Crystal record: Ag2AuNbO4 (P-6m2)

Ag2AuNbO4 was modelled from Na2CuNbO4 (P-6m2; itself a randomly generated crystal) by replacing Cu by Au, then replacing Na by Ag.

PBE: plane-wave DFT (VASP), gave the structure
MACE-MPA-0: machine-learned potential, relaxed for itself

Computing times, on virtual CPUs of a shared server
Method | k-points | One run
PBE (VASP) | 12×12×4 | 3.2 min on 2 CPUs
SCAN (VASP) | 12×12×4 | 5.5 min on 6 CPUs
MACE-MPA-0 | n/a | under 1 s on 1 CPU
One run is the wall time to compute the 8-atom cell from scratch, at fixed geometry with those k-points, plus any analysis of its bands, orbitals and charges, which differs between methods.

A machine-learned potential finds that this structure, once disturbed, distorts and gains at least 299 meV per atom. The density of states is a broadened average over interpolated bands, and can be 20% or more from the value at the Fermi level itself. The k-mesh alone can make changes of about 3% in the density of states, so its trend here is hardly resolved. A review of the runs doubts the density of states, as the k-mesh, or the interpolation on it, may be too coarse.

The crystal is hexagonal (P-6m2). Its primitive cell in fractional coordinates:
a, b, c = 3.608, 3.608, 10.695 Å; α, β, γ = 90°, 90°, 120°
O 0.6667 0.3333 0.5
O 0 0 0.8229
O 0.3333 0.6667 0
O 0 0 0.1771
Ag 0.3333 0.6667 0.2941
Ag 0.3333 0.6667 0.7059
Au 0 0 0.5
Nb 0 0 0

At 0 K, MACE-MPA-0 finds it unstable, with imaginary vibration at the zone centre (down to 135i cm⁻¹).

Method | Formation energy (eV/atom) | Volume per atom (Å³) | Density of states at E_F (states/eV per atom)
PBE | −0.837 | 15.07 | 0.16
MACE-MPA-0 | −0.910 | 14.77 | n/a

It has no band gap in PBE, and the states at the Fermi level are mainly Nb d and O p.